Relaxed structures: P63/mmc WS2(0001) on F-43m SiC(110)

8 cells of WS2(0001) on 5 of SiC(110), with [11-20] along [1-10]; the film is strained by −0.9% and −2.9% in the plane and +1.5% along its normal. The learned potential PET-MAD placed the film on the substrate, for up to three pairs of terminations. DFT then relaxed up to 6 Å on each side of the interface, with the rest of the substrate held and the rest of the film rigid, and the same atoms of each slab alone.

The interface (60 C, 64 S, 60 Si and 32 W atoms), relaxed in r2SCAN+rVV10:
216
Lattice="3.0762 0 0 0 21.7517 0 0 0 56" pbc="T T F"
C 3.074 1.129 7.129
C 3.074 5.479 7.129
C 3.074 9.83 7.129
C 3.074 14.18 7.129
C 3.074 18.531 7.129
Si 1.534 1.952 7.366
Si 1.534 6.303 7.366
Si 1.534 10.653 7.366
Si 1.534 15.003 7.366
Si 1.534 19.354 7.366
Si 3.075 0.003 8.598
C 1.536 3.291 8.635
Si 3.075 4.353 8.598
C 1.536 7.641 8.635
Si 3.075 8.703 8.598
C 1.536 11.992 8.635
Si 3.075 13.054 8.598
C 1.536 16.342 8.635
Si 3.075 17.404 8.598
C 1.536 20.692 8.635
C 3.075 1.085 10.18
Si 1.537 2.173 10.206
C 3.075 5.435 10.18
Si 1.537 6.523 10.206
C 3.075 9.785 10.18
Si 1.537 10.873 10.206
C 3.075 14.136 10.18
Si 1.537 15.224 10.206
C 3.075 18.486 10.18
Si 1.537 19.574 10.206
Si 3.075 0.002 11.72
C 1.536 3.267 11.724
Si 3.075 4.353 11.72
C 1.536 7.617 11.724
Si 3.075 8.703 11.72
C 1.536 11.967 11.724
Si 3.075 13.053 11.72
C 1.536 16.318 11.724
Si 3.075 17.404 11.72
C 1.536 20.668 11.724
C 0 1.088 13.259
Si 1.538 2.175 13.259
C 0 5.438 13.259
Si 1.538 6.526 13.259
C 0 9.788 13.259
Si 1.538 10.876 13.259
C 0 14.139 13.259
Si 1.538 15.226 13.259
C 0 18.489 13.259
Si 1.538 19.576 13.259
Si 0 0 14.797
C 1.538 3.263 14.797
Si 0 4.35 14.797
C 1.538 7.613 14.797
Si 0 8.701 14.797
C 1.538 11.963 14.797
Si 0 13.051 14.797
C 1.538 16.314 14.797
Si 0 17.401 14.797
C 1.538 20.664 14.797
C 0 1.088 16.335
Si 1.538 2.175 16.335
C 0 5.438 16.335
Si 1.538 6.526 16.335
C 0 9.788 16.335
Si 1.538 10.876 16.335
C 0 14.139 16.335
Si 1.538 15.226 16.335
C 0 18.489 16.335
Si 1.538 19.576 16.335
Si 0 0 17.873
C 1.538 3.263 17.873
Si 0 4.35 17.873
C 1.538 7.613 17.873
Si 0 8.701 17.873
C 1.538 11.963 17.873
Si 0 13.051 17.873
C 1.538 16.314 17.873
Si 0 17.401 17.873
C 1.538 20.664 17.873
C 0 1.092 19.415
Si 1.538 2.179 19.417
C 0.002 5.439 19.413
Si 1.54 6.527 19.412
C 0.002 9.795 19.409
Si 1.54 10.882 19.414
C 0.001 14.142 19.413
Si 1.538 15.229 19.414
C 3.075 18.493 19.412
Si 1.537 19.582 19.415
Si 0.004 4.34 20.939
C 1.545 7.607 20.943
Si 0.007 8.694 20.93
Si 0.002 13.045 20.94
Si 3.073 17.392 20.935
Si 3.074 21.748 20.944
C 1.54 3.251 20.957
C 1.541 11.957 20.952
C 1.536 16.303 20.952
C 1.535 20.66 20.951
C 3.072 1.114 22.521
C 0.016 5.471 22.498
Si 1.557 6.531 22.525
C 0.017 9.816 22.495
Si 1.555 10.879 22.535
C 3.075 14.166 22.511
Si 1.534 15.23 22.542
C 3.061 18.518 22.495
Si 1.522 19.58 22.531
Si 1.536 2.181 22.552
Si 0.007 4.171 23.804
Si 0.03 8.498 23.777
Si 0.014 12.846 23.802
Si 3.059 17.208 23.785
Si 3.055 21.539 23.809
C 1.546 3.315 24.009
C 1.572 7.646 23.994
C 1.554 11.989 24.009
C 1.518 16.355 24.008
C 1.514 20.683 24.007
S 2.54 5.264 27.027
S 0.982 13.433 27.048
S 0.999 18.843 27.026
S 2.556 21.595 27.036
S 0.995 2.526 27.056
S 0.978 7.99 27.076
S 2.532 10.682 27.055
S 2.546 16.125 27.066
W 2.537 1.63 28.645
W 1 4.341 28.617
W 2.523 7.065 28.639
W 2.524 12.502 28.626
W 1.001 15.227 28.65
W 2.539 17.94 28.627
W 1.011 20.66 28.607
W 0.991 9.787 28.656
S 0.998 2.546 30.224
S 2.536 5.249 30.204
S 0.985 7.971 30.232
S 2.529 10.708 30.231
S 0.988 13.411 30.215
S 2.541 16.146 30.231
S 1.002 18.862 30.202
S 2.548 21.561 30.203
S 2.535 1.622 33.346
S 0.997 4.341 33.346
S 2.535 7.06 33.346
S 0.997 9.779 33.346
S 2.535 12.498 33.346
S 0.997 15.217 33.346
S 2.535 17.936 33.346
S 0.997 20.655 33.346
W 0.997 2.534 34.928
W 2.535 5.253 34.928
W 0.997 7.972 34.928
W 2.535 10.691 34.928
W 0.997 13.41 34.928
W 2.535 16.129 34.928
W 0.997 18.848 34.928
W 2.535 21.567 34.928
S 2.534 1.622 36.511
S 0.996 4.341 36.511
S 2.534 7.06 36.511
S 0.996 9.779 36.511
S 2.534 12.498 36.511
S 0.996 15.217 36.511
S 2.534 17.936 36.511
S 0.996 20.655 36.511
S 0.995 2.53 39.65
S 2.533 5.249 39.65
S 0.995 7.968 39.65
S 2.533 10.687 39.65
S 0.995 13.406 39.65
S 2.533 16.125 39.65
S 0.995 18.844 39.65
S 2.533 21.563 39.65
W 2.533 1.618 41.23
W 0.995 4.337 41.23
W 2.533 7.056 41.23
W 0.995 9.775 41.23
W 2.533 12.494 41.23
W 0.995 15.213 41.23
W 2.533 17.932 41.23
W 0.995 20.651 41.23
S 0.996 2.53 42.811
S 2.534 5.249 42.811
S 0.996 7.968 42.811
S 2.534 10.687 42.811
S 0.996 13.406 42.811
S 2.534 16.125 42.811
S 0.996 18.844 42.811
S 2.534 21.563 42.811
S 2.538 1.608 45.868
S 1 4.327 45.868
S 2.538 7.046 45.868
S 1 9.765 45.868
S 2.538 12.484 45.868
S 1 15.203 45.868
S 2.538 17.922 45.868
S 1 20.641 45.868
W 0.999 2.522 47.45
W 2.537 5.241 47.45
W 0.999 7.96 47.45
W 2.537 10.679 47.45
W 0.999 13.398 47.45
W 2.537 16.117 47.45
W 0.999 18.835 47.45
W 2.537 21.555 47.45
S 2.538 1.61 49.032
S 1 4.329 49.032
S 2.538 7.048 49.032
S 1 9.767 49.032
S 2.538 12.486 49.032
S 1 15.205 49.032
S 2.538 17.924 49.032
S 1 20.643 49.032

The strained slab of P63/mmc WS2(0001) alone (64 S and 32 W atoms), relaxed in r2SCAN+rVV10:
96
Lattice="3.0762 0 0 0 21.7517 0 0 0 35.84" pbc="T T F"
S 1.004 2.543 6.968
S 2.543 5.261 6.968
S 1.006 7.981 6.968
S 2.543 10.7 6.968
S 1.005 13.418 6.968
S 2.543 16.137 6.967
S 1.005 18.857 6.967
S 2.543 21.575 6.968
W 2.541 1.631 8.549
W 1.003 4.35 8.55
W 2.542 7.069 8.549
W 1.004 9.788 8.549
W 2.542 12.507 8.549
W 1.004 15.226 8.549
W 2.542 17.945 8.549
W 1.004 20.664 8.549
S 1.004 2.544 10.131
S 2.541 5.263 10.132
S 1.004 7.983 10.131
S 2.543 10.702 10.131
S 1.004 13.421 10.131
S 2.542 16.139 10.131
S 1.004 18.858 10.131
S 2.542 21.578 10.13
S 2.534 1.623 13.188
S 0.996 4.342 13.188
S 2.534 7.061 13.188
S 0.996 9.78 13.188
S 2.534 12.499 13.188
S 0.996 15.218 13.188
S 2.534 17.937 13.188
S 0.996 20.656 13.188
W 0.996 2.535 14.77
W 2.534 5.254 14.77
W 0.996 7.973 14.77
W 2.534 10.692 14.77
W 0.996 13.411 14.77
W 2.534 16.13 14.77
W 0.996 18.849 14.77
W 2.534 21.568 14.77
S 2.534 1.623 16.352
S 0.996 4.342 16.352
S 2.534 7.061 16.352
S 0.996 9.78 16.352
S 2.534 12.499 16.352
S 0.996 15.218 16.352
S 2.534 17.937 16.352
S 0.996 20.656 16.352
S 0.995 2.531 19.491
S 2.533 5.25 19.491
S 0.995 7.969 19.491
S 2.533 10.688 19.491
S 0.995 13.407 19.491
S 2.533 16.126 19.491
S 0.995 18.845 19.491
S 2.533 21.564 19.491
W 2.532 1.619 21.072
W 0.994 4.338 21.072
W 2.532 7.057 21.072
W 0.994 9.776 21.072
W 2.532 12.495 21.072
W 0.994 15.214 21.072
W 2.532 17.933 21.072
W 0.994 20.652 21.072
S 0.995 2.531 22.652
S 2.533 5.25 22.652
S 0.995 7.969 22.652
S 2.533 10.688 22.652
S 0.995 13.407 22.652
S 2.533 16.126 22.652
S 0.995 18.845 22.652
S 2.533 21.564 22.652
S 2.537 1.609 25.709
S 0.999 4.328 25.709
S 2.537 7.047 25.709
S 0.999 9.766 25.709
S 2.537 12.485 25.709
S 0.999 15.204 25.709
S 2.537 17.923 25.709
S 0.999 20.642 25.709
W 0.998 2.523 27.291
W 2.536 5.242 27.291
W 0.998 7.961 27.291
W 2.536 10.68 27.291
W 0.998 13.399 27.291
W 2.536 16.118 27.291
W 0.998 18.837 27.291
W 2.536 21.555 27.291
S 2.538 1.611 28.873
S 1 4.33 28.873
S 2.538 7.049 28.873
S 1 9.768 28.873
S 2.538 12.487 28.873
S 1 15.206 28.873
S 2.538 17.925 28.873
S 1 20.644 28.873
